Relaxed structures from a DFT study of these cases:
- tetrakis(dimethylamido)hafnium adsorbed on a full inhibitor layer of pivalic acid (bound by tBuCOOH + OH* → C5H9O2* + H2O; 2.8 per nm²) on amorphous SiO2 with 4.1 OH per nm²
- the reaction O-H* + Hf(NMe2)4 → O-Hf(NMe2)3* + HNMe2 (Hf(NMe2)4 = tetrakis(dimethylamido)hafnium) at a full inhibitor layer of pivalic acid (bound by tBuCOOH + OH* → C5H9O2* + H2O; 2.8 per nm²) on amorphous SiO2 with 4.1 OH per nm²
- the reaction [C5H9O2]* + Hf(NMe2)4 → NMe2* + [C5H9O2]Hf(NMe2)3 (Hf(NMe2)4 = tetrakis(dimethylamido)hafnium) at a full inhibitor layer of pivalic acid (bound by tBuCOOH + OH* → C5H9O2* + H2O; 2.8 per nm²) on amorphous SiO2 with 4.1 OH per nm²
- tetrakis(dimethylamido)hafnium adsorbed on a full inhibitor layer of pivalic acid (bound by tBuCOOH + OH* → C5H9O2* + H2O; 2.8 per nm²), less one molecule per cell, on amorphous SiO2 with 4.1 OH per nm²
- the reaction O-H* + Hf(NMe2)4 → O-Hf(NMe2)3* + HNMe2 (Hf(NMe2)4 = tetrakis(dimethylamido)hafnium) at a full inhibitor layer of pivalic acid (bound by tBuCOOH + OH* → C5H9O2* + H2O; 2.8 per nm²), less one molecule per cell, on amorphous SiO2 with 4.1 OH per nm²
- the reaction [C5H9O2]* + Hf(NMe2)4 → NMe2* + [C5H9O2]Hf(NMe2)3 (Hf(NMe2)4 = tetrakis(dimethylamido)hafnium) at a full inhibitor layer of pivalic acid (bound by tBuCOOH + OH* → C5H9O2* + H2O; 2.8 per nm²), less one molecule per cell, on amorphous SiO2 with 4.1 OH per nm²

They can include metastable forms and reference structures, such as a clean host or a free molecule. Learned potentials proposed many of the starting structures, and made any amorphous part.

A slab (C23H60HfN4O63Si29), relaxed in r2SCAN+rVV10 with the first 34 atoms held:
180
Lattice="12.0481 0 0 -0.1842 12.0409 0 0 0 30" pbc="T T F"
H 6.495 8.504 6
H 1.397 2.37 6.221
H 5.891 4.253 6.189
H 11.44 11.547 6.235
O 0.269 11.591 6.618
O 0.771 2.226 6.933
O 8.161 3.645 7.092
H 10.633 4.226 7.212
Si 6.606 3.958 7.436
Si 6.571 8.685 7.449
Si 0.771 0.764 7.654
O 7.192 10.182 7.744
H 2.94 4.14 7.884
Si 9.444 3.98 8.027
O 5.941 2.668 8.148
O 7.549 7.546 8.092
O 5.076 8.57 8.086
O 2.237 0.405 8.21
O 6.488 5.182 8.481
O 9.145 0.083 8.704
O 11.695 0.874 8.784
O 9.067 5.368 8.81
O 3.884 10.753 8.875
O 9.703 2.679 8.951
Si 7.654 6.183 8.968
Si 7.948 10.878 9.001
Si 3.326 0.06 9.346
Si 10.2 1.178 9.301
Si 4.285 9.267 9.312
O 8.806 9.659 9.647
O 2.968 8.441 9.835
O 6.863 11.426 10.101
O 5.329 9.28 10.562
O 2.308 11.819 10.685
Si 3.001 4.299 9.33
O 2.981 5.892 9.482
O 4.472 1.165 9.659
Si 5.353 2.522 9.658
O 4.374 3.751 9.987
O 1.791 3.575 10.133
O 7.331 6.442 10.53
Si 2.834 7.028 10.593
O 6.546 2.642 10.763
O 10.338 1.113 10.907
Si 9.185 9.482 11.221
O 1.403 6.796 11.327
O 10.664 10.02 11.484
O 11.75 3.283 11.585
O 4.13 7.036 11.585
Si 1.324 3.314 11.665
Si 7.087 11.511 11.697
O 9.051 3.185 11.79
O 9.001 7.976 11.754
Si 10.467 2.373 11.932
Si 4.977 8.395 11.922
Si 7.601 2.469 11.974
Si 7.678 7.062 11.977
Si 2 0.292 12.133
O 7.929 0.887 12.062
O 8.148 10.368 12.107
O 1.986 1.926 12.209
O 0.295 11.852 12.295
O 6.413 7.941 12.523
O 1.776 4.572 12.615
O 5.816 11.343 12.679
Si 1.214 6.1 12.797
Si 11.432 10.627 12.772
O 4.019 9.258 12.889
O 8.02 5.93 13.071
O 2.75 11.604 13.235
O 0.306 9.401 13.274
O 10.742 1.818 13.422
O 7.03 2.853 13.449
O 11.794 6.023 13.478
O 1.969 7.199 13.745
O 10.312 11.236 13.818
Si 3.367 10.292 13.96
H 7.829 10.239 14.157
Si 1.164 8.51 14.325
Si 5.912 11.356 14.327
Si 10.214 0.686 14.429
H 1.731 3.003 14.584
Si 8.594 5.766 14.571
H 3.846 4.409 14.737
O 6.142 0.839 14.838
O 8.69 1.078 14.778
Si 7.317 1.937 14.762
O 9.102 4.247 14.761
O 7.169 10.471 14.822
O 9.788 6.804 14.906
O 2.31 9.49 14.892
O 4.552 10.76 14.943
Si 11.38 6.477 15.023
O 0.672 11.935 15.294
O 0.071 7.92 15.355
O 7.354 6.276 15.568
C 1.776 2.962 15.678
H 9.35 3.973 15.662
C 3.766 4.289 15.828
H 5.788 8.211 15.817
O 10.925 0.728 15.916
H 2.314 2.039 15.945
H 0.738 2.853 16.029
H 4.374 3.409 16.096
C 0.061 0.126 16.172
O 7.164 2.793 16.151
O 11.768 5.463 16.172
N 2.395 4.139 16.252
H 4.216 5.167 16.295
H 8.196 8.935 16.403
C 7.608 6.4 16.883
H 4.872 7.181 16.929
C 5.623 7.972 16.867
H 11.396 9.747 17.114
H 1.787 10.569 17.217
C 7.912 2.604 17.27
O 9.098 2.825 17.272
H 1.075 8.098 17.321
H 5.314 1.578 17.352
O 8.401 5.671 17.445
C 7.953 8.718 17.441
H 5.216 8.863 17.351
Hf 1.188 5.016 17.62
C 6.925 7.573 17.558
C 0.029 11.769 17.623
H 2.331 0.185 17.683
H 6.446 0.259 17.66
H 2.731 8.552 17.73
H 10.106 10.833 17.661
C 11.15 10.551 17.811
H 10.498 5.083 17.912
H 7.522 9.623 17.878
C 1.482 11.382 17.873
H 3.002 2.434 18.022
H 8.869 8.47 17.979
C 6.008 1.167 18.083
C 1.844 8.012 18.087
H 5.753 3.889 18.296
H 11.15 7.264 18.278
H 10.766 1.124 18.357
H 0.366 1.757 18.426
N 2.149 6.629 18.383
C 11.805 0.858 18.548
C 7.093 2.175 18.477
N 11.065 5.212 18.749
H 11.263 10.171 18.83
H 1.608 11.071 18.912
H 5.444 0.887 18.975
C 6.446 3.459 19.024
C 6.702 7.249 19.034
H 1.484 8.539 18.986
H 8.486 0.649 19.143
C 2.739 2.649 19.057
N 1.761 3.71 19.137
C 10.908 6.625 19.128
H 6.023 6.406 19.158
H 3.98 7.232 19.216
H 7.202 4.207 19.265
C 3.136 6.572 19.445
H 9.88 6.838 19.439
C 8.01 1.554 19.527
H 2.382 1.717 19.524
H 7.643 7.001 19.526
H 6.267 8.116 19.535
H 11.899 0.53 19.587
H 3.663 2.926 19.589
H 10.711 3.303 19.551
H 3.515 5.559 19.581
H 8.793 2.242 19.837
C 10.48 4.342 19.777
H 9.394 4.476 19.806
H 5.888 3.217 19.93
H 11.589 6.862 19.948
H 7.419 1.282 20.404
H 2.716 6.915 20.405
C 1.456 3.952 20.53
H 0.895 4.879 20.662
H 10.887 4.591 20.755
H 0.881 3.132 20.993
H 2.382 4.056 21.118

A slab (C21H53HfN3O63Si29), relaxed in r2SCAN+rVV10 with the first 34 atoms held:
170
Lattice="12.0481 0 0 -0.1842 12.0409 0 0 0 30" pbc="T T F"
H 6.495 8.504 6
H 1.397 2.37 6.221
H 5.891 4.253 6.189
H 11.44 11.547 6.235
O 0.269 11.591 6.618
O 0.771 2.226 6.933
O 8.161 3.645 7.092
H 10.633 4.226 7.212
Si 6.606 3.958 7.436
Si 6.571 8.685 7.449
Si 0.771 0.764 7.654
O 7.192 10.182 7.744
H 2.94 4.14 7.884
Si 9.444 3.98 8.027
O 5.941 2.668 8.148
O 7.549 7.546 8.092
O 5.076 8.57 8.086
O 2.237 0.405 8.21
O 6.488 5.182 8.481
O 9.145 0.083 8.704
O 11.695 0.874 8.784
O 9.067 5.368 8.81
O 3.884 10.753 8.875
O 9.703 2.679 8.951
Si 7.654 6.183 8.968
Si 7.948 10.878 9.001
Si 3.326 0.06 9.346
Si 10.2 1.178 9.301
Si 4.285 9.267 9.312
O 8.806 9.659 9.647
O 2.968 8.441 9.835
O 6.863 11.426 10.101
O 5.329 9.28 10.562
O 2.308 11.819 10.685
Si 3.004 4.299 9.331
O 2.993 5.893 9.479
O 4.472 1.164 9.659
Si 5.355 2.519 9.658
O 4.375 3.749 9.988
O 1.794 3.59 10.147
O 7.325 6.447 10.526
Si 2.842 7.028 10.589
O 6.544 2.637 10.767
O 10.338 1.109 10.907
Si 9.181 9.48 11.221
O 1.406 6.796 11.315
O 10.66 10.021 11.482
O 11.739 3.282 11.575
O 4.133 7.036 11.587
Si 1.31 3.315 11.671
Si 7.087 11.512 11.699
O 9.047 3.181 11.792
O 9.005 7.974 11.752
Si 10.462 2.369 11.933
Si 4.985 8.392 11.923
Si 7.599 2.465 11.98
Si 7.684 7.055 11.973
Si 1.997 0.291 12.132
O 7.937 0.884 12.06
O 8.141 10.361 12.107
O 1.972 1.926 12.214
O 0.298 11.837 12.3
O 6.419 7.933 12.524
O 1.736 4.572 12.639
O 5.82 11.359 12.69
Si 1.185 6.108 12.779
Si 11.422 10.622 12.775
O 4.028 9.254 12.893
O 8.042 5.907 13.04
O 2.754 11.605 13.228
O 0.271 9.383 13.293
O 10.751 1.813 13.42
O 11.742 6.075 13.418
O 7.025 2.842 13.454
O 1.946 7.184 13.751
O 10.312 11.235 13.822
Si 3.368 10.293 13.954
H 7.838 10.258 14.173
Si 1.143 8.5 14.334
Si 5.914 11.376 14.34
Si 10.219 0.687 14.433
H 2.31 2.887 14.648
Si 8.573 5.716 14.555
O 9.128 4.215 14.721
H 4.02 4.806 14.71
O 8.696 1.081 14.775
Si 7.327 1.943 14.778
O 7.186 10.512 14.838
O 6.141 0.853 14.872
O 9.745 6.773 14.942
O 2.297 9.491 14.873
O 4.547 10.775 14.938
Si 11.339 6.471 14.979
O 0.72 11.998 15.321
O 0.062 7.878 15.368
O 7.282 6.17 15.488
H 6.193 8.439 15.468
H 9.389 3.912 15.616
C 2.336 2.884 15.744
C 4.052 4.577 15.786
O 10.933 0.709 15.917
H 4.81 3.796 15.927
O 11.771 5.361 16.039
H 2.989 2.06 16.064
H 1.319 2.631 16.086
H 4.883 7.422 16.062
C 0.074 0.124 16.182
O 7.177 2.801 16.164
N 2.763 4.165 16.292
H 4.396 5.468 16.313
H 2.58 7.394 16.433
C 5.663 8.122 16.36
C 7.352 6.3 16.831
H 8.309 8.766 16.784
H 5.184 9.002 16.791
H 11.758 9.614 17.026
O 9.191 2.923 17.142
C 8.001 2.751 17.246
Hf 1.229 4.968 17.32
H 1.983 10.878 17.264
C 6.619 7.512 17.376
H 1.698 8.578 17.416
H 10.264 10.475 17.424
O 8.002 5.543 17.512
C 2.384 7.723 17.459
H 6.453 0.573 17.606
C 0.007 11.708 17.621
C 7.744 8.524 17.686
C 11.317 10.357 17.69
H 5.242 2.74 17.82
H 3.338 8.081 17.861
H 2.182 0.459 17.959
C 1.483 11.537 17.974
H 7.297 9.448 18.058
N 1.857 6.638 18.257
H 8.042 0.334 18.361
H 10.487 0.719 18.358
H 11.968 1.666 18.429
H 8.427 8.126 18.438
C 7.084 0.852 18.452
C 7.277 2.381 18.524
H 5.068 6.446 18.478
C 11.556 0.663 18.556
C 5.909 3.06 18.62
H 6.007 4.145 18.579
C 5.899 7.13 18.671
H 11.369 9.977 18.714
N 0.803 3.841 18.947
H 10.882 4.589 19.014
H 1.575 11.113 18.976
H 5.493 8.029 19.139
H 2.688 2.953 19.169
H 6.597 0.514 19.37
H 6.586 6.652 19.371
H 11.706 0.346 19.591
H 5.451 2.792 19.575
C 11.598 4.051 19.645
H 9.101 2.23 19.685
C 8.144 2.749 19.723
C 1.769 3.11 19.739
H 8.338 3.822 19.74
C 1.775 7.004 19.653
H 1.121 7.877 19.801
H 11.124 3.099 19.917
H 2.765 7.273 20.05
H 1.389 2.127 20.051
H 1.384 6.179 20.248
H 7.631 2.467 20.644
H 11.738 4.624 20.575
H 2.032 3.661 20.656

A slab (C15H36O63Si29), relaxed in r2SCAN+rVV10 with the first 34 atoms held:
143
Lattice="12.0481 0 0 -0.1842 12.0409 0 0 0 27.5" pbc="T T F"
H 6.495 8.504 6
H 1.397 2.37 6.221
H 5.891 4.253 6.189
H 11.44 11.547 6.235
O 0.269 11.591 6.618
O 0.771 2.226 6.933
O 8.161 3.645 7.092
H 10.633 4.226 7.212
Si 6.606 3.958 7.436
Si 6.571 8.685 7.449
Si 0.771 0.764 7.654
O 7.192 10.182 7.743
H 2.94 4.14 7.884
Si 9.444 3.98 8.027
O 5.941 2.668 8.148
O 7.549 7.546 8.092
O 5.076 8.57 8.086
O 2.237 0.405 8.21
O 6.488 5.182 8.481
O 9.145 0.083 8.704
O 11.695 0.874 8.784
O 9.067 5.368 8.81
O 3.884 10.753 8.875
O 9.703 2.679 8.951
Si 7.654 6.183 8.968
Si 7.948 10.878 9
Si 3.326 0.06 9.347
Si 10.2 1.178 9.301
Si 4.285 9.267 9.312
O 8.806 9.659 9.647
O 2.968 8.441 9.835
O 6.863 11.426 10.101
O 5.329 9.28 10.562
O 2.308 11.819 10.685
Si 3.012 4.305 9.335
O 3.006 5.899 9.48
O 4.469 1.165 9.66
Si 5.362 2.516 9.669
O 4.385 3.751 9.986
O 1.805 3.61 10.167
O 7.318 6.459 10.518
Si 2.846 7.029 10.594
O 6.517 2.607 10.823
O 10.333 1.098 10.897
Si 9.196 9.478 11.211
O 1.412 6.801 11.319
O 11.724 3.286 11.546
O 10.673 10.04 11.451
O 4.137 7.038 11.592
Si 1.293 3.334 11.683
O 9.025 7.971 11.731
Si 7.097 11.487 11.706
O 9.025 3.173 11.774
Si 10.445 2.373 11.901
Si 4.99 8.394 11.924
Si 7.598 2.431 12.021
Si 7.699 7.059 11.962
Si 2.006 0.307 12.128
O 7.953 0.853 12.083
O 8.161 10.347 12.106
O 1.963 1.94 12.221
O 0.312 11.853 12.344
O 6.429 7.937 12.518
O 1.678 4.587 12.669
O 5.846 11.312 12.714
Si 1.152 6.137 12.788
Si 11.438 10.606 12.752
O 4.013 9.257 12.883
O 8.081 5.906 13.003
O 0.311 9.373 13.224
O 2.751 11.631 13.248
O 10.73 1.783 13.36
O 11.693 6.16 13.39
O 7.109 2.755 13.54
O 1.927 7.198 13.768
O 10.362 11.199 13.842
Si 3.369 10.295 13.951
H 4.916 5.603 14.233
H 7.834 10.064 14.24
Si 1.131 8.519 14.336
Si 10.335 0.667 14.43
Si 5.954 11.273 14.366
Si 8.531 5.764 14.558
O 9.113 4.284 14.769
O 6.276 0.733 14.926
O 8.842 1.019 14.924
Si 7.438 1.844 14.858
O 9.683 6.852 14.927
O 2.259 9.544 14.872
O 7.142 10.306 14.864
O 4.543 10.755 14.944
Si 11.282 6.573 14.951
H 3.404 5.365 15.122
H 2.521 1.313 15.237
C 4.488 5.244 15.171
H 4.708 4.177 15.268
O 7.148 6.148 15.347
H 5.299 7.879 15.252
O 0.009 7.966 15.353
O 11.424 0.695 15.686
O 11.645 2.904 15.731
H 2.322 3.013 15.71
H 9.33 3.966 15.68
H 11.717 4.546 15.923
O 11.797 5.513 16.029
C -0.009 1.821 16.098
C 2.418 1.993 16.085
H 3.73 7.724 16.064
C 4.8 7.534 16.157
O 7.267 2.679 16.251
C 5.023 6.031 16.377
C 6.518 5.789 16.488
H 1.276 11.519 16.634
H 3.332 1.925 16.68
C 1.213 1.616 16.97
H 5.178 8.12 16.998
O 9.241 3.197 17.17
C 8.131 2.739 17.301
O 7.105 5.349 17.443
C 1.353 0.179 17.462
H 7.246 0.206 17.546
C 4.317 5.573 17.647
H 3.257 5.825 17.582
H 1.032 3.623 17.801
H 4.402 4.493 17.772
H 5.533 2.049 17.954
H 2.243 0.101 18.088
C 1.122 2.594 18.148
H 0.306 11.914 18.056
H 8.885 0.361 18.206
C 7.833 0.592 18.382
H 4.738 6.052 18.532
C 7.618 2.108 18.574
H 0.26 2.369 18.78
C 6.134 2.396 18.795
H 2.026 2.508 18.754
H 5.969 3.465 18.928
H 7.514 0.074 19.288
H 9.502 2.391 19.617
H 5.801 1.875 19.695
C 8.445 2.616 19.752
H 8.339 3.696 19.858
H 8.1 2.138 20.671

A slab (C15H36O63Si29), relaxed in r2SCAN+rVV10 with the first 34 atoms held:
143
Lattice="12.0481 0 0 -0.1842 12.0409 0 0 0 27.5" pbc="T T F"
H 6.495 8.504 6
H 1.397 2.37 6.221
H 5.891 4.253 6.189
H 11.44 11.547 6.235
O 0.269 11.591 6.618
O 0.771 2.226 6.933
O 8.161 3.645 7.092
H 10.633 4.226 7.212
Si 6.606 3.958 7.436
Si 6.571 8.685 7.449
Si 0.771 0.764 7.654
O 7.192 10.182 7.743
H 2.94 4.14 7.884
Si 9.444 3.98 8.027
O 5.941 2.668 8.148
O 7.549 7.546 8.092
O 5.076 8.57 8.086
O 2.237 0.405 8.21
O 6.488 5.182 8.481
O 9.145 0.083 8.704
O 11.695 0.874 8.784
O 9.067 5.368 8.81
O 3.884 10.753 8.875
O 9.703 2.679 8.951
Si 7.654 6.183 8.968
Si 7.948 10.878 9
Si 3.326 0.06 9.347
Si 10.2 1.178 9.301
Si 4.285 9.267 9.312
O 8.806 9.659 9.647
O 2.968 8.441 9.835
O 6.863 11.426 10.101
O 5.329 9.28 10.562
O 2.308 11.819 10.685
Si 3.006 4.303 9.335
O 2.994 5.897 9.483
O 4.469 1.166 9.66
Si 5.358 2.518 9.666
O 4.381 3.752 9.984
O 1.802 3.603 10.167
O 7.316 6.464 10.515
Si 2.844 7.03 10.596
O 6.516 2.616 10.816
O 10.335 1.099 10.897
Si 9.197 9.483 11.213
O 1.414 6.806 11.33
O 10.673 10.044 11.46
O 11.727 3.283 11.556
O 4.139 7.036 11.589
Si 1.296 3.329 11.686
O 9.026 7.976 11.733
Si 7.096 11.491 11.706
O 9.026 3.176 11.767
Si 10.444 2.373 11.902
Si 4.993 8.391 11.923
Si 7.598 2.437 12.011
Si 7.701 7.061 11.958
Si 2.011 0.305 12.132
O 7.949 0.86 12.073
O 8.163 10.354 12.109
O 1.969 1.937 12.225
O 0.318 11.849 12.351
O 6.431 7.934 12.519
O 1.688 4.584 12.667
O 5.848 11.318 12.719
Si 1.159 6.13 12.795
Si 11.446 10.602 12.76
O 4.018 9.252 12.886
O 8.091 5.899 12.987
O 0.317 9.364 13.225
O 2.758 11.625 13.248
O 10.717 1.776 13.36
O 11.699 6.147 13.398
O 7.101 2.762 13.528
O 1.931 7.186 13.782
O 10.384 11.195 13.866
Si 3.371 10.29 13.953
Si 1.133 8.51 14.339
H 7.849 10.106 14.261
Si 10.325 0.667 14.433
H 4.805 5.451 14.431
Si 5.949 11.283 14.372
Si 8.552 5.729 14.533
O 9.171 4.257 14.704
Si 7.429 1.843 14.838
O 6.253 0.749 14.93
O 8.814 0.991 14.888
O 9.679 6.834 14.93
O 2.264 9.533 14.874
O 7.141 10.324 14.875
O 4.544 10.75 14.949
Si 11.282 6.564 14.955
H 5.355 7.802 15.154
O 7.151 6.052 15.322
C 4.442 5.214 15.431
O 0.004 7.962 15.354
H 3.363 5.379 15.45
O 11.902 2.899 15.591
H 9.406 3.924 15.602
H 4.63 4.154 15.627
O 11.341 0.743 15.739
H 2.582 1.235 15.744
H 11.814 4.543 15.884
O 11.778 5.505 16.044
C -0.002 1.828 16.13
C 4.92 7.581 16.128
H 3.854 7.81 16.097
O 7.306 2.694 16.231
H 1.563 11.782 16.219
C 6.592 5.792 16.522
C 5.103 6.102 16.499
C 2.121 0.7 16.578
H 5.387 8.238 16.865
H 2.05 3.415 16.966
O 9.341 3.095 17.075
C 0.998 1.531 17.225
H 2.897 0.504 17.321
C 8.201 2.726 17.251
O 7.222 5.369 17.458
H 7.371 0.204 17.641
C 1.557 2.848 17.757
H 5.604 2.018 17.934
C 4.484 5.826 17.863
H 3.437 6.137 17.852
H 11.82 11.816 17.987
H 4.516 4.763 18.103
H 0.767 3.473 18.175
H 9.006 0.441 18.288
C 0.332 0.731 18.348
C 7.948 0.652 18.454
H 2.289 2.641 18.54
C 7.687 2.17 18.559
H 5.003 6.371 18.653
H 11.55 1.29 18.783
C 6.195 2.426 18.755
H 6.003 3.495 18.83
H 1.063 0.541 19.135
H 7.642 0.178 19.388
H 9.555 2.584 19.59
H 5.873 1.948 19.682
C 8.489 2.772 19.71
H 8.337 3.851 19.754
H 8.16 2.332 20.652

A slab (C23H60HfN4O63Si29), relaxed in r2SCAN+rVV10 with the first 34 atoms held:
180
Lattice="12.0481 0 0 -0.1842 12.0409 0 0 0 30" pbc="T T F"
H 6.495 8.504 6
H 1.397 2.37 6.221
H 5.891 4.253 6.189
H 11.44 11.547 6.236
O 0.269 11.591 6.618
O 0.771 2.226 6.933
O 8.161 3.645 7.092
H 10.633 4.226 7.212
Si 6.606 3.958 7.436
Si 6.571 8.685 7.449
Si 0.771 0.764 7.654
O 7.192 10.182 7.744
H 2.94 4.14 7.884
Si 9.444 3.98 8.027
O 5.941 2.668 8.148
O 7.549 7.546 8.092
O 5.076 8.57 8.086
O 2.237 0.405 8.21
O 6.488 5.182 8.481
O 9.145 0.083 8.704
O 11.695 0.874 8.784
O 9.067 5.368 8.81
O 3.884 10.753 8.875
O 9.703 2.679 8.951
Si 7.654 6.183 8.968
Si 7.948 10.878 9.001
Si 3.326 0.06 9.346
Si 10.2 1.178 9.301
Si 4.285 9.267 9.312
O 8.806 9.659 9.647
O 2.968 8.441 9.835
O 6.863 11.426 10.101
O 5.329 9.28 10.562
O 2.308 11.819 10.685
Si 3.014 4.287 9.33
O 2.991 5.881 9.477
O 4.474 1.166 9.664
Si 5.374 2.515 9.684
O 4.389 3.749 9.991
O 1.806 3.552 10.131
O 7.313 6.421 10.539
Si 2.837 7.021 10.58
O 10.316 1.074 10.905
O 6.511 2.625 10.872
Si 9.209 9.451 11.206
O 1.396 6.792 11.29
O 11.717 3.249 11.533
O 10.716 9.926 11.458
Si 1.286 3.291 11.645
O 4.129 7.03 11.578
O 8.991 7.943 11.72
Si 7.106 11.452 11.706
O 9.039 3.144 11.821
Si 10.454 2.33 11.927
Si 4.935 8.418 11.904
Si 7.627 7.101 11.971
Si 1.99 0.27 12.134
O 7.896 0.839 12.126
Si 7.598 2.422 12.074
O 8.221 10.37 12.078
O 1.932 1.903 12.22
O 0.316 11.759 12.318
O 6.391 8.044 12.474
O 1.692 4.555 12.601
O 5.831 11.199 12.667
Si 1.17 6.1 12.751
O 3.915 9.249 12.839
Si 11.449 10.519 12.766
O 7.823 6.087 13.207
O 0.276 9.288 13.331
O 2.712 11.613 13.285
O 10.774 1.775 13.408
O 11.723 6.08 13.375
O 7.22 2.761 13.635
H 3.938 4.094 13.554
O 1.97 7.143 13.723
O 10.388 11.164 13.823
Si 3.326 10.264 13.958
Si 5.968 11.163 14.313
Si 10.362 0.608 14.441
H 5.506 4.202 14.355
C 4.458 4.49 14.427
H 4.395 5.575 14.38
Si 1.162 8.414 14.376
H 5.418 7.364 14.493
O 6.289 0.643 14.819
H 2.63 2.364 14.833
Si 8.202 6.437 14.766
O 9.722 6.994 14.78
H 7.312 9.321 14.824
O 7.217 10.323 14.82
O 8.869 0.966 14.906
Si 7.455 1.731 14.883
Si 11.236 6.482 14.907
O 2.274 9.463 14.906
O 4.543 10.692 14.912
H 4.302 1.898 15.154
H 1.811 4.605 15.204
O 0.128 7.734 15.417
N 7.266 7.739 15.434
C 3.457 2.47 15.54
C 5.796 7.654 15.469
O 8.174 5.081 15.639
O 11.375 0.573 15.744
C 3.804 3.95 15.698
H 5.391 8.634 15.725
C 2.524 4.744 16.016
O 11.451 5.294 15.961
H 10.875 4.526 16.056
H 7.344 4.853 16.09
H 2.735 5.811 16.118
H 5.445 6.932 16.202
O 7.257 2.51 16.313
H 3.166 2.04 16.495
H 1.943 0.353 16.568
H 8.839 8.312 16.732
H 7.569 11.639 16.704
C 11.477 1.459 16.762
O 10.876 2.508 16.757
C 7.766 8.124 16.774
C 4.681 4.148 16.914
H 2.05 4.399 16.934
O 5.628 5.003 16.916
H 5.363 0.456 17.058
H 7.269 9.05 17.074
H 0.716 11.062 17.06
C 1.175 11.991 17.395
H 7.559 7.354 17.526
H 9.073 0.362 17.597
C 7.241 2.357 17.641
C 7.88 12.001 17.679
C 0.309 0.946 17.896
H 1.707 2.616 17.986
O 4.427 3.538 17.994
H 3.788 7.858 17.977
C 5.647 0.517 18.107
H 1.862 11.758 18.212
C 7.106 0.986 18.287
O 7.287 3.37 18.316
H 7.918 11.14 18.349
H 5.502 7.876 18.423
H 10.75 11.406 18.421
H 8.991 4.929 18.506
H 5.378 11.56 18.543
H 4.956 1.187 18.618
C 0.958 2.131 18.611
H 9.372 6.624 18.831
C 4.496 7.696 18.806
C 11.427 0.219 18.886
H 0.213 2.875 18.895
Hf 5.802 4.907 19.198
C 8.906 5.719 19.25
H 2.279 6.294 19.193
H 10.671 0.895 19.287
N 4.386 6.369 19.368
H 1.459 1.774 19.513
N 7.522 5.962 19.613
H 4.284 8.469 19.563
H 11.848 11.891 19.717
C 7.404 1.139 19.781
H 8.433 1.467 19.945
C 3.073 6.165 19.945
H 7.822 8.026 20.003
H 3.679 2.783 20.116
H 9.505 5.435 20.128
H 6.741 1.87 20.241
H 7.269 0.171 20.266
H 2.981 5.161 20.359
C 7.448 7.113 20.498
H 2.871 6.884 20.754
H 6.422 7.298 20.822
N 5.363 3.793 20.859
C 4.264 2.87 21.032
H 4.617 1.861 21.306
H 8.066 6.964 21.397
H 3.588 3.194 21.839
H 6.962 4.6 21.962
C 6.126 3.91 22.088
H 6.538 2.938 22.402
H 5.502 4.276 22.917
